Relaxed point defects in CdBe2Se3 (Fdd2)

Each is one defect in a periodic cell, named by the atoms that it adds and removes. Nearby atoms may have rearranged, and its site needn't be the most stable one. Unless it was free, the lattice is the bulk crystal's, which may come from another functional.

Cu in place of one Cd atom (Be24Cd11CuSe36, charge +1, atomic moments summing to 1.5 μB), relaxed in r2SCAN:
72
Lattice="0 0 -10.7676 0 11.6879 -5.3838 11.7255 0 -5.3838" pbc="T T T"
Cd 9.72 9.859 -18.852
Se 9.986 7.624 -17.527
Se 5.899 11.369 -17.35
Cd 7.767 7.668 -16.155
Be 7.88 3.828 -16.129
Se 8.041 1.888 -14.951
Se 11.48 1.897 -14.998
Se 3.684 9.765 -14.978
Se 11.51 9.758 -14.971
Se 8.033 9.92 -14.85
Se 0.205 9.96 -14.844
Se 7.793 5.524 -14.651
Se 3.911 6.143 -14.654
Cd 5.886 1.82 -13.46
Be 9.792 2.016 -13.504
Be 5.836 5.845 -13.456
Be 9.79 5.807 -13.509
Be 1.94 9.72 -13.498
Be 9.763 9.683 -13.499
Cd 5.816 9.858 -13.462
Be 1.921 5.841 -13.446
Se 9.997 3.921 -12.271
Se 9.578 7.735 -12.308
Se 1.742 7.782 -12.279
Se 2.039 3.948 -12.172
Se 5.598 4.071 -12.163
Se 6.098 7.603 -12.145
Se 9.773 0.324 -11.99
Se 1.967 11.413 -11.995
Se 9.787 11.366 -11.983
Be 3.912 0 -10.783
Be 7.826 0.007 -10.767
Be 3.862 3.854 -10.775
Cd 7.828 4.02 -10.803
Cd 3.873 7.672 -10.771
Cd 11.683 7.702 -10.767
Be -0.001 7.82 -10.803
Be 7.84 7.804 -10.794
Be 0.002 11.684 -10.787
Be 7.812 11.668 -10.791
Cu 0.047 3.998 -10.716
Se 4.132 1.913 -9.574
Se 7.596 9.747 -9.593
Se 7.627 1.779 -9.458
Se 4.118 9.932 -9.469
Se 0.032 6.038 -9.4
Se 3.905 5.53 -9.264
Se 11.708 5.546 -9.286
Se 7.895 6.122 -9.247
Cd 9.818 1.845 -8.058
Cd 1.952 1.864 -8.126
Be 5.885 1.993 -8.103
Be 1.934 5.819 -8.11
Be 5.893 5.837 -8.084
Be 5.848 9.691 -8.105
Cd 1.908 9.865 -8.086
Be 9.841 5.837 -8.023
Se 6.172 3.922 -6.886
Se 5.633 7.751 -6.892
Se 1.752 4.075 -6.766
Se 2.144 7.602 -6.801
Se 5.828 0.319 -6.577
Se 9.737 4.059 -6.621
Be 3.88 0.027 -5.373
Be 11.704 0.024 -5.416
Be 0.014 3.848 -5.409
Cd 3.985 4.02 -5.41
Be 3.871 7.82 -5.422
Se 0.215 1.916 -4.192
Se 3.678 1.803 -4.06
Be 1.923 2.029 -2.683
Se 1.932 0.316 -1.206

Cu in place of one Cd atom (Be24Cd11CuSe36, charge -3), loosely relaxed in r2SCAN:
72
Lattice="0 0 -10.7676 0 11.6879 -5.3838 11.7255 0 -5.3838" pbc="T T T"
Cd 9.778 9.865 -18.898
Se 9.902 7.639 -17.508
Se 5.965 11.392 -17.391
Be 3.938 11.683 -16.3
Be 11.661 7.752 -16.173
Be 7.829 11.636 -16.068
Cd 7.731 7.805 -16.026
Se 3.676 9.758 -15.342
Se 8.09 1.929 -14.972
Se 11.461 9.753 -14.969
Se 11.528 1.909 -14.939
Se 0.32 9.97 -14.769
Se 7.828 5.528 -14.69
Se 3.946 6.176 -14.656
Se 7.81 9.971 -14.642
Cd 5.923 1.801 -13.54
Be 9.852 1.991 -13.515
Be 5.916 5.79 -13.459
Be 9.843 5.822 -13.52
Be 9.683 9.715 -13.526
Be 1.92 5.802 -13.413
Be 2.278 9.663 -13.354
Cd 4.797 9.758 -12.835
Se 10.012 3.923 -12.277
Se 9.649 7.752 -12.288
Se 2.049 3.929 -12.186
Se 5.615 4.01 -12.185
Se 6.247 7.476 -12.163
Se 1.656 7.693 -12.24
Se 9.743 0.301 -11.961
Se 9.832 11.379 -11.962
Se 1.936 11.421 -11.918
Cd 3.934 7.769 -10.891
Be 11.69 0.021 -10.77
Be 3.865 3.838 -10.816
Cu 0.05 4.005 -10.792
Cd 7.839 4.026 -10.824
Be 7.902 7.766 -10.826
Be 3.93 11.671 -10.786
Be 0.02 0.047 -10.716
Se 4.135 1.891 -9.591
Se 7.619 9.752 -9.621
Se 7.643 1.796 -9.466
Se 0.015 5.998 -9.389
Se 4.106 9.948 -9.368
Se 3.906 5.553 -9.338
Se 11.704 5.559 -9.291
Se 7.906 6.123 -9.269
Be 1.916 5.784 -8.175
Cd 1.947 1.796 -8.129
Be 5.911 1.99 -8.108
Be 5.897 5.845 -8.129
Be 5.881 9.693 -8.106
Cd 9.814 1.888 -8.008
Be 9.797 5.823 -8.012
Cd 1.869 9.856 -8.038
Se 6.128 3.954 -6.916
Se 2.146 7.532 -6.861
Se 5.692 7.737 -6.932
Se 1.77 4.054 -6.789
Se 9.714 4.097 -6.673
Se 5.915 0.406 -6.556
Be 7.916 3.878 -5.451
Be 3.906 7.81 -5.541
Be 7.85 0.017 -5.434
Be 0.029 3.872 -5.425
Cd 3.982 4.039 -5.395
Cd 0.029 7.758 -5.351
Se 0.19 1.951 -4.191
Se 3.675 1.798 -4.077
Be 1.932 2.062 -2.704
Se 1.897 0.362 -1.246

Cu in place of one Cd atom (Be24Cd11CuSe36, charge -2, atomic moments summing to 0.5 μB), relaxed in r2SCAN:
72
Lattice="0 0 -10.7676 0 11.6879 -5.3838 11.7255 0 -5.3838" pbc="T T T"
Cd 9.716 9.86 -18.854
Se 9.944 7.626 -17.508
Se 5.913 11.368 -17.352
Be 11.702 7.771 -16.169
Be 3.898 11.687 -16.213
Be 11.719 0.077 -16.125
Cd 7.746 7.737 -16.075
Be 7.812 11.663 -16.083
Se 3.633 9.76 -15.114
Se 8.07 1.924 -14.952
Se 11.481 9.752 -14.964
Se 11.522 1.916 -14.939
Se 0.203 9.963 -14.833
Se 7.825 5.517 -14.679
Se 3.946 6.152 -14.653
Se 7.854 9.943 -14.692
Cd 5.904 1.781 -13.509
Be 9.847 2 -13.515
Be 5.908 5.752 -13.467
Be 9.849 5.82 -13.528
Be 1.982 9.691 -13.51
Be 9.707 9.713 -13.5
Be 1.935 5.797 -13.425
Cd 5.442 9.782 -13.143
Se 10.011 3.929 -12.272
Se 1.704 7.75 -12.29
Se 9.619 7.75 -12.297
Se 2.044 3.934 -12.177
Se 5.613 3.994 -12.173
Se 6.219 7.421 -12.12
Se 9.752 0.31 -11.959
Se 1.995 11.374 -11.981
Se 9.806 11.394 -11.974
Cd 3.934 7.764 -10.905
Be 3.857 3.853 -10.811
Cu 0.045 4.018 -10.787
Cd 7.837 4.044 -10.817
Cd 11.722 7.699 -10.756
Be 7.899 7.76 -10.795
Be 0.001 11.677 -10.785
Se 4.127 1.909 -9.58
Se 7.595 9.752 -9.612
Se 7.627 1.799 -9.463
Se 0.039 6.018 -9.386
Se 4.108 9.941 -9.432
Se 11.708 5.542 -9.278
Se 3.897 5.58 -9.333
Se 7.894 6.128 -9.24
Be 1.929 5.809 -8.152
Cd 1.937 1.819 -8.127
Be 5.896 2.027 -8.111
Be 5.873 5.858 -8.114
Be 5.852 9.694 -8.105
Cd 1.89 9.864 -8.061
Cd 9.82 1.9 -8.036
Be 9.8 5.807 -8.007
Se 6.128 3.967 -6.905
Se 5.655 7.759 -6.903
Se 1.763 4.069 -6.779
Se 2.152 7.572 -6.823
Se 9.712 4.085 -6.667
Se 5.889 0.44 -6.538
Be 3.883 7.814 -5.465
Be 3.933 0.007 -5.399
Be 7.845 0.025 -5.406
Be 0.028 3.858 -5.419
Be 7.912 3.868 -5.443
Cd 3.978 4.023 -5.403
Se 0.211 1.92 -4.203
Se 3.668 1.787 -4.072
Be 1.939 2.057 -2.69
Se 1.907 0.342 -1.219

Cu in place of one Cd atom (Be48Cd23CuSe72, charge -1), relaxed in r2SCAN:
144
Lattice="-7.817 -11.6879 5.3838 -7.817 11.6879 -5.3838 3.9085 -11.6879 -10.7676" pbc="T T T"
Se -3.7 -1.725 -14.838
Cd -5.908 -1.811 -13.461
Be -5.88 -5.846 -13.448
Se -1.703 -7.756 -12.269
Se -2.183 -3.921 -12.273
Se -6.121 -7.609 -12.144
Se -5.657 -4.07 -12.149
Se -5.873 0.34 -11.981
Be -3.91 -11.686 -10.762
Be -7.888 -7.833 -10.81
Be 0.079 -7.826 -10.815
Cd -3.876 -7.662 -10.804
Cd -7.872 -4.028 -10.771
Be -3.926 -3.854 -10.796
Be -7.805 0.009 -10.774
Be -3.91 0.004 -10.789
Se -8.05 -13.603 -9.574
Se -0.227 -13.604 -9.578
Se -7.611 -9.768 -9.575
Se 0.228 -9.769 -9.587
Se -4.137 -1.913 -9.58
Se -3.688 1.918 -9.58
Se -3.696 -13.457 -9.459
Se -4.131 -9.91 -9.468
Se -7.601 -1.762 -9.465
Se -8.035 1.773 -9.46
Se -7.857 -6.167 -9.27
Se -0.017 -6.171 -9.269
Se -3.887 -5.531 -9.276
Be 2.018 -9.68 -8.159
Be -9.795 -13.661 -8.095
Be -1.97 -13.689 -8.095
Cd -5.906 -13.509 -8.078
Cd -1.909 -9.864 -8.097
Cd -9.813 -9.849 -8.15
Be -5.865 -9.695 -8.112
Be -9.832 -5.867 -8.117
Be -5.88 -5.849 -8.103
Be -1.946 -5.849 -8.082
Be -5.88 -1.984 -8.102
Cd -9.814 -1.818 -8.081
Cd -1.992 -1.817 -8.087
Cd -5.825 1.827 -8.08
Be -5.866 5.849 -8.063
Be -5.855 -17.574 -8.021
Be -1.985 -17.584 -8.028
Se -2.191 -15.623 -6.885
Se -5.643 -7.76 -6.888
Se 2.187 -7.761 -6.895
Se -6.095 -3.929 -6.894
Se -1.878 -19.445 -6.783
Se -5.645 -15.76 -6.77
Se -9.995 -7.62 -6.773
Se -2.168 -7.615 -6.769
Se -9.57 -4.089 -6.793
Se -1.739 -4.076 -6.773
Se -6.079 4.078 -6.758
Se -5.933 -19.27 -6.647
Se -9.751 -11.975 -6.591
Se -1.929 -12.003 -6.579
Se -5.887 -11.365 -6.578
Se -5.84 -0.31 -6.57
Se -9.801 0.324 -6.572
Se -1.979 0.322 -6.574
Be -3.918 -23.296 -5.353
Cu -3.864 -19.341 -5.4
Cd -7.856 -15.721 -5.393
Be -3.924 -15.612 -5.386
Be -7.824 -11.679 -5.386
Be -3.91 -11.704 -5.391
Be -11.716 -7.831 -5.417
Be -3.897 -7.834 -5.414
Cd -7.789 -7.666 -5.4
Cd 0.052 -7.666 -5.403
Cd -11.771 -4.022 -5.404
Cd -3.952 -4.022 -5.396
Be -7.848 -3.859 -5.426
Be -0.003 -3.854 -5.421
Be -7.823 0.003 -5.389
Be -3.903 0.009 -5.365
Be -7.809 3.862 -5.402
Cd -3.868 4.017 -5.371
Cd -7.864 7.694 -5.366
Se -4.135 -21.447 -4.197
Se -4.136 -13.626 -4.195
Se -3.685 -9.774 -4.198
Se -8.053 -1.92 -4.197
Se -0.225 -1.918 -4.193
Se -7.591 1.921 -4.193
Se -7.602 -13.455 -4.086
Se -8.034 -9.914 -4.073
Se -11.519 -1.768 -4.073
Se -3.695 -1.77 -4.072
Se -11.965 1.782 -4.053
Se -4.102 1.769 -4.052
Se -3.882 -17.356 -3.988
Se -11.756 -6.156 -3.885
Se -3.935 -6.16 -3.885
Se -7.798 -5.524 -3.891
Se 0.024 -5.528 -3.89
Se -7.848 5.538 -3.879
Be -5.801 -17.551 -2.758
Be -5.875 -13.682 -2.718
Cd -5.823 -9.863 -2.692
Be -9.765 -9.695 -2.718
Be -1.945 -9.694 -2.716
Be -9.778 -5.844 -2.701
Be -5.869 -5.843 -2.685
Be -1.954 -5.836 -2.698
Be -9.793 -1.983 -2.711
Be -1.967 -1.977 -2.707
Cd -13.726 -1.809 -2.682
Cd -5.911 -1.817 -2.696
Cd -9.74 1.837 -2.697
Be -5.842 2.002 -2.717
Be -5.858 5.843 -2.7
Cd -1.9 1.91 -2.622
Se -6.083 -15.629 -1.527
Se -9.552 -7.761 -1.501
Se -1.733 -7.755 -1.5
Se -9.999 -3.925 -1.501
Se -2.185 -3.922 -1.493
Se -6.084 -7.61 -1.378
Se -13.471 -4.071 -1.372
Se -5.653 -4.073 -1.381
Se -5.843 -12.004 -1.188
Se -9.751 -0.306 -1.192
Se -1.931 -0.301 -1.196
Se -13.708 0.331 -1.186
Se -5.888 0.326 -1.194
Be -7.82 -11.676 0.008
Be -3.92 -11.674 0.022
Be -7.812 -7.835 -0.011
Cd -3.874 -7.663 0.01
Cd -7.861 -4.031 0.007
Be -11.739 -3.858 -0.013
Be -3.93 -3.863 -0.01
Be -11.739 0.01 -0.005
Be -3.899 0.006 -0.014
Se -7.606 -9.764 1.204
Se -7.851 -6.165 1.506
Se -11.696 -5.531 1.515
Se -3.902 -5.534 1.519
Be -5.875 -9.637 2.719

P in place of one Se atom (Be24Cd12PSe35, charge +1), relaxed in r2SCAN:
72
Lattice="0 0 -10.7676 0 11.6879 -5.3838 11.7255 0 -5.3838" pbc="T T T"
Be 11.685 11.679 -21.477
Cd 9.821 9.919 -18.726
Se 10.01 7.595 -17.54
Se 5.865 11.421 -17.346
Cd 7.792 7.732 -16.176
Cd 11.695 3.979 -16.134
Be 3.934 11.662 -16.096
Se 7.975 1.959 -14.994
Se 3.74 9.728 -14.955
Se 11.578 9.689 -14.965
Se 8.071 9.986 -14.865
Se 11.468 1.749 -14.795
Se 0.228 9.891 -14.814
Se 7.77 5.588 -14.712
Se 3.945 6.151 -14.649
Be 9.679 2.159 -13.568
Cd 5.834 1.865 -13.497
Be 1.961 5.786 -13.52
Be 5.879 5.867 -13.451
Be 9.729 5.953 -13.549
Be 2.005 9.599 -13.518
Be 9.785 9.744 -13.475
Cd 5.878 9.868 -13.449
Se 9.875 4.069 -12.395
Se 1.751 7.689 -12.299
Se 9.57 7.82 -12.274
Se 2.184 3.938 -12.172
Se 5.632 4.09 -12.149
Se 6.109 7.633 -12.126
Se 2.176 11.275 -12.021
Se 9.828 11.425 -11.978
Se 9.623 0.615 -11.89
Be 11.579 3.718 -11.02
Cd 7.825 4.051 -10.754
Cd 3.884 7.65 -10.786
Be 0.03 7.766 -10.818
Be 7.846 7.872 -10.764
Be 7.685 0.114 -10.683
Be 3.953 3.877 -10.72
Cd 11.661 7.585 -10.713
Be 0.477 11.454 -10.673
Be 3.998 11.636 -10.724
P 11.22 1.589 -10.416
Se 4.102 1.913 -9.537
Se 7.68 9.833 -9.498
Se 7.519 1.84 -9.385
Se 4.168 9.891 -9.429
Se 11.695 5.359 -9.311
Se 0.037 6.14 -9.293
Se 7.863 6.186 -9.261
Se 3.897 5.551 -9.237
Cd 9.899 1.784 -8.25
Cd 1.954 1.794 -8.052
Be 1.947 5.828 -8.065
Be 9.8 5.801 -8.09
Be 5.876 5.869 -8.077
Be 5.892 9.707 -8.071
Be 5.82 2.026 -8.04
Cd 1.978 9.797 -8.038
Se 6.048 3.961 -6.86
Se 5.652 7.779 -6.883
Se 1.704 4.044 -6.789
Se 9.557 4.003 -6.827
Se 2.15 7.574 -6.719
Se 5.865 0.319 -6.546
Be 7.819 3.885 -5.451
Be 7.849 0.026 -5.392
Cd 3.898 4.05 -5.397
Be 3.916 7.813 -5.414
Se 3.527 1.771 -4.094
Be 2.406 1.985 -2.295
Se 1.943 0.251 -1.118

P in place of one Se atom (Be24Cd12PSe35, atomic moments summing to 0.6 μB), relaxed in r2SCAN:
72
Lattice="0 0 -10.7676 0 11.6879 -5.3838 11.7255 0 -5.3838" pbc="T T T"
Be 11.723 11.659 -21.488
Cd 9.797 9.802 -18.957
Se 9.979 7.61 -17.547
Se 5.885 11.361 -17.358
Cd 7.762 7.667 -16.17
Be 11.709 7.829 -16.177
Be 7.819 11.657 -16.171
Se 8.028 1.912 -14.965
Se 3.649 9.771 -14.984
Se 11.488 9.766 -14.966
Se 11.507 1.785 -14.85
P 0.329 9.985 -14.851
Se 8.014 9.906 -14.846
Se 7.785 5.528 -14.666
Se 3.922 6.158 -14.665
Cd 5.895 1.827 -13.46
Be 9.781 1.981 -13.496
Be 1.933 5.844 -13.479
Be 5.852 5.846 -13.464
Be 9.765 5.84 -13.466
Be 1.886 9.708 -13.461
Be 9.745 9.683 -13.479
Cd 5.791 9.861 -13.477
Se 2.164 3.927 -12.282
Se 9.981 3.916 -12.276
Se 1.725 7.753 -12.261
Se 9.55 7.75 -12.264
Se 5.634 4.08 -12.154
Se 6.057 7.614 -12.161
Se 9.767 0.26 -12.02
Se 9.792 11.361 -11.959
Se 1.987 11.375 -11.939
Be 3.894 -0.001 -10.796
Be 3.902 3.852 -10.796
Cd 0.026 4.03 -10.785
Cd 7.844 4.02 -10.777
Cd 3.856 7.659 -10.768
Be 7.795 7.826 -10.812
Be 0.002 11.68 -10.782
Be 7.815 11.683 -10.795
Cd 11.625 7.801 -10.64
Se 4.119 1.91 -9.585
Se 7.591 9.764 -9.594
Se 7.612 1.752 -9.489
Se 4.122 9.91 -9.457
Se 3.86 5.526 -9.261
Se 11.69 5.536 -9.29
Se 0.01 6.159 -9.271
Se 7.827 6.158 -9.277
Cd 1.981 1.809 -8.078
Cd 9.799 1.81 -8.072
Be 5.873 1.975 -8.122
Be 1.923 5.849 -8.051
Be 5.846 5.834 -8.092
Be 9.768 5.836 -8.084
Be 5.847 9.683 -8.101
Cd 1.904 9.852 -8.088
Se 6.077 3.914 -6.9
Se 5.617 7.751 -6.888
Se 1.729 4.067 -6.77
Se 9.543 4.072 -6.78
Se 2.099 7.62 -6.728
Se 5.83 0.31 -6.589
Be 3.908 0 -5.366
Be 7.82 3.848 -5.417
Be -0.001 3.855 -5.417
Cd 3.939 4.014 -5.394
Be 3.862 7.83 -5.415
Se 0.201 1.916 -4.202
Se 3.691 1.771 -4.07
Be 1.948 1.991 -2.728
Se 1.924 0.312 -1.209

P in place of one Se atom (Be24Cd12PSe35, charge +3), loosely relaxed in r2SCAN:
72
Lattice="0 0 -10.7676 0 11.6879 -5.3838 11.7255 0 -5.3838" pbc="T T T"
Cd 9.332 10.138 -18.75
Se 10.209 7.75 -17.807
Se 5.871 11.38 -17.327
Cd 7.596 7.719 -16.072
Se 8.023 1.942 -14.99
Se 3.509 9.794 -14.959
Se 11.497 9.756 -15.001
Se 8.039 9.939 -14.86
Se 11.523 1.686 -14.815
Se 7.832 5.57 -14.689
Se 3.944 6.142 -14.692
P 0.214 8.711 -13.744
Be 2.003 5.636 -13.587
Be 9.745 2.047 -13.535
Be 5.867 5.845 -13.489
Be 9.793 5.862 -13.473
Be 9.784 9.688 -13.503
Cd 5.753 9.928 -13.527
Cd 5.909 1.85 -13.438
Be 2.075 9.843 -13.239
Se 2.197 3.865 -12.268
Se 9.994 3.936 -12.313
Se 1.752 7.645 -12.35
Se 6.117 7.661 -12.25
Se 9.619 7.783 -12.257
Se 5.674 4.113 -12.166
Se 9.804 11.366 -11.965
Se 9.766 0.432 -11.921
Se 2.007 11.475 -11.888
Be 7.845 7.819 -10.859
Be 3.884 0.036 -10.763
Be 3.946 3.858 -10.83
Cd 0.069 3.976 -10.762
Cd 7.871 4.035 -10.801
Be 7.791 0.047 -10.746
Cd 11.685 7.539 -10.691
Be 0.03 7.83 -10.71
Cd 4.184 7.706 -10.586
Se 7.521 9.781 -9.672
Se 4.154 1.938 -9.613
Se 7.611 1.804 -9.459
Se 4.075 9.987 -9.44
Se 11.724 5.334 -9.294
Se 3.855 5.535 -9.29
Se 0.019 6.148 -9.298
Se 7.854 6.185 -9.298
Be 9.797 5.752 -8.196
Cd 2.05 1.854 -8.122
Cd 9.8 1.89 -8.098
Be 5.88 2.022 -8.121
Be 5.872 5.834 -8.099
Be 1.929 5.852 -8.068
Be 5.8 9.738 -8.096
Cd 1.865 9.835 -8.076
Se 6.102 3.946 -6.915
Se 5.597 7.783 -6.924
Se 1.738 4.064 -6.806
Se 9.578 4.134 -6.739
Se 2.106 7.621 -6.743
Se 5.838 0.343 -6.616
Be 11.651 0.399 -5.719
Be 0.014 3.757 -5.478
Cd 3.956 4.011 -5.45
Be 0.021 0 -5.371
Be 3.96 0.074 -5.369
Be 7.786 0.059 -5.434
Be 7.822 3.881 -5.434
Be 3.833 7.821 -5.407
Se 0.224 1.876 -4.197
Se 3.727 1.809 -4.074
Be 1.981 1.974 -2.766
Se 1.911 0.307 -1.23

P in place of one Se atom (Be24Cd12PSe35, charge +2, atomic moments summing to 0.6 μB), relaxed in r2SCAN:
72
Lattice="0 0 -10.7676 0 11.6879 -5.3838 11.7255 0 -5.3838" pbc="T T T"
Cd 9.71 9.839 -18.96
Se 9.997 7.65 -17.594
Se 5.917 11.362 -17.333
Cd 7.764 7.585 -16.225
Be 11.678 7.863 -16.156
Be 7.846 11.636 -16.154
Be 3.866 7.818 -16.141
Be 11.688 11.669 -16.135
Se 8.059 1.852 -14.98
Se 3.571 9.792 -14.956
Se 7.974 9.838 -14.894
Se 11.46 9.767 -14.929
Se 11.595 1.887 -14.8
Se 7.775 5.483 -14.678
Se 3.937 6.159 -14.653
Se 11.723 6.197 -14.638
Be 9.658 9.514 -13.562
Be 9.785 1.952 -13.483
Be 5.859 5.809 -13.452
Be 9.732 5.76 -13.489
Be 1.974 5.854 -13.517
Cd 5.794 9.824 -13.47
Cd 5.922 1.825 -13.449
Be 2.34 9.639 -13.158
Se 9.972 3.875 -12.266
Se 2.203 3.969 -12.297
Se 9.434 7.655 -12.305
Se 1.708 7.768 -12.276
Se 6.005 7.584 -12.155
Se 5.676 4.057 -12.124
Se 9.782 0.254 -12.008
Se 9.625 11.148 -11.939
Se 1.954 11.395 -11.948
Be 4.019 0.049 -10.756
Be 3.936 3.877 -10.791
Be 11.712 3.859 -10.799
Cd 0.087 4.124 -10.807
Cd 11.576 7.697 -10.814
Be 7.713 7.774 -10.79
Be 0.514 0.304 -10.652
Cd 7.861 3.944 -10.713
Cd 3.848 7.654 -10.71
Be 7.62 11.609 -10.699
P 11.099 10.295 -10.398
Se 4.193 1.938 -9.564
Se 7.474 9.697 -9.549
Se 7.701 1.674 -9.387
Se 4.065 9.924 -9.432
Se 11.689 5.579 -9.3
Se 7.816 6.128 -9.265
Se 3.849 5.526 -9.238
Be 5.918 1.976 -8.087
Be 5.842 5.819 -8.082
Be 9.755 5.841 -8.093
Be 5.777 9.66 -8.053
Cd 1.867 9.875 -8.054
Cd 9.905 1.827 -7.998
Cd 2.103 1.893 -8.019
Be 1.912 5.873 -8.042
Se 6.111 3.902 -6.898
Se 5.581 7.732 -6.87
Se 1.73 4.112 -6.733
Se 9.581 4.079 -6.749
Se 2.112 7.656 -6.704
Se 5.788 0.28 -6.587
Be 7.831 3.812 -5.413
Cd 3.976 4.05 -5.42
Be 3.895 0.007 -5.348
Se 0.244 1.911 -4.184
Se 3.742 1.807 -4.108
Be 2.034 2.076 -2.772
Se 2.136 0.397 -1.262

P in place of one Se atom (Be48Cd24PSe71, charge -1), relaxed in r2SCAN:
144
Lattice="-7.817 -11.6879 5.3838 -7.817 11.6879 -5.3838 3.9085 -11.6879 -10.7676" pbc="T T T"
Se -3.697 -1.77 -14.841
Be -5.864 -5.851 -13.454
Cd -5.899 -1.827 -13.462
Se -1.73 -7.763 -12.269
Se -2.177 -3.931 -12.27
Se -6.076 -7.629 -12.163
Se -5.649 -4.08 -12.147
Se -5.887 0.313 -11.96
Be -3.916 -11.688 -10.761
Be -7.798 -7.839 -10.798
Be 0.015 -7.835 -10.794
Cd -3.873 -7.671 -10.78
Cd -7.857 -4.021 -10.76
Be -3.919 -3.856 -10.793
Be -7.816 -0.003 -10.756
Be -3.906 0.001 -10.775
Se -8.044 -13.607 -9.578
Se -0.221 -13.605 -9.576
Se -7.587 -9.773 -9.578
Se 0.225 -9.773 -9.578
Se -4.127 -1.919 -9.578
Se -3.682 1.92 -9.584
Se -3.689 -13.461 -9.457
Se -11.943 -9.923 -9.458
Se -4.118 -9.917 -9.45
Se -8.023 1.778 -9.469
Se -7.613 -1.77 -9.449
Se -7.837 -6.169 -9.272
Se -0.02 -6.163 -9.27
Se -3.88 -5.532 -9.273
Be -5.863 -17.534 -8.071
Be -9.784 -13.68 -8.104
Be -1.966 -13.681 -8.1
Cd -5.906 -13.512 -8.091
Cd -9.727 -9.868 -8.088
Cd -1.907 -9.864 -8.074
Be -5.851 -9.699 -8.098
Be 1.969 -9.697 -8.098
Be -9.77 -5.846 -8.068
Be -5.862 -5.844 -8.087
Be -1.948 -5.841 -8.069
Be -5.876 -1.994 -8.104
Cd -1.987 -1.821 -8.074
Cd -5.818 1.826 -8.078
Be -5.844 5.858 -8.073
Cd -9.82 -1.838 -8.024
Se -1.726 -19.448 -6.887
Se -2.175 -15.616 -6.883
Se -5.64 -7.759 -6.883
Se 2.183 -7.761 -6.892
Se -6.083 -3.93 -6.89
Se -6.075 -19.309 -6.77
Se -5.646 -15.762 -6.768
Se -9.986 -7.62 -6.769
Se -2.163 -7.61 -6.762
Se -9.572 -4.106 -6.759
Se -1.729 -4.075 -6.766
Se -6.079 4.079 -6.768
Se -9.746 -12.006 -6.579
Se -1.927 -12.007 -6.575
Se -5.886 -11.377 -6.577
Se -5.829 -0.319 -6.585
Se -9.785 0.334 -6.583
Se -1.976 0.319 -6.579
Cd -3.861 -19.36 -5.391
Cd -7.854 -15.71 -5.386
Be -3.921 -15.54 -5.403
Be -7.818 -11.687 -5.374
Be -3.907 -11.691 -5.385
Be -11.714 -7.815 -5.404
Be -3.895 -7.835 -5.408
Cd -7.78 -7.655 -5.383
Cd 0.055 -7.649 -5.385
Cd -3.943 -4.013 -5.394
Be -7.843 -3.847 -5.421
Be 0.01 -3.838 -5.409
Be -7.822 -0.006 -5.407
Be -3.904 -0.002 -5.381
Be -7.805 3.85 -5.409
Cd -3.867 4.026 -5.398
Cd -7.84 7.668 -5.406
Cd -11.755 -3.839 -5.269
Be -11.707 -0.079 -5.325
Se -4.124 -13.606 -4.187
Se -3.682 -9.769 -4.193
Se -8.045 -1.914 -4.211
Se -0.205 -1.917 -4.174
Se -7.593 1.915 -4.194
Se -7.6 -13.459 -4.076
Se -8.026 -9.913 -4.076
Se -3.684 -1.767 -4.072
P -11.456 -1.721 -4.079
Se -11.949 1.769 -4.085
Se -4.123 1.771 -4.077
Se -3.883 -17.221 -3.891
Se -3.934 -6.155 -3.891
Se -11.752 -6.135 -3.914
Se -7.796 -5.522 -3.887
Se 0.026 -5.522 -3.884
Se -7.845 5.529 -3.886
Be -9.864 -1.977 -2.766
Cd -13.55 -1.797 -2.826
Be -5.855 -17.519 -2.688
Be -5.876 -13.693 -2.702
Cd -5.817 -9.885 -2.679
Be -9.758 -9.697 -2.719
Be -1.929 -9.702 -2.717
Be -9.794 -5.839 -2.71
Be -5.867 -5.836 -2.688
Be -1.951 -5.838 -2.703
Be -1.946 -1.991 -2.723
Cd -5.916 -1.825 -2.727
Cd -9.748 1.782 -2.711
Cd -1.905 1.813 -2.708
Be -5.853 1.983 -2.718
Be -5.865 5.839 -2.706
Se -6.061 -15.623 -1.49
Se -9.546 -7.761 -1.505
Se -1.728 -7.755 -1.508
Se -10.011 -3.932 -1.507
Se -2.179 -3.924 -1.5
Se -6.075 -7.61 -1.392
Se -13.465 -4.057 -1.399
Se -5.649 -4.068 -1.381
Se -5.843 -12.02 -1.192
Se -9.741 -0.323 -1.179
Se -1.932 -0.318 -1.193
Se -13.715 0.304 -1.194
Se -5.887 0.308 -1.195
Be -7.807 -11.706 -0.006
Be -7.801 -7.837 -0.029
Cd -3.866 -7.677 -0.001
Cd -7.877 -4.021 -0.023
Be -11.749 -3.862 -0.039
Be -3.92 -3.857 -0.027
Be -15.625 -0.003 -0.004
Be -11.732 0 -0.027
Be -3.908 -0.002 -0.015
Se -7.588 -9.772 1.187
Se -7.839 -6.16 1.497
Se -11.704 -5.533 1.501
Se -3.884 -5.529 1.496
Be -5.841 -9.713 2.675
Be -5.862 -5.846 2.683
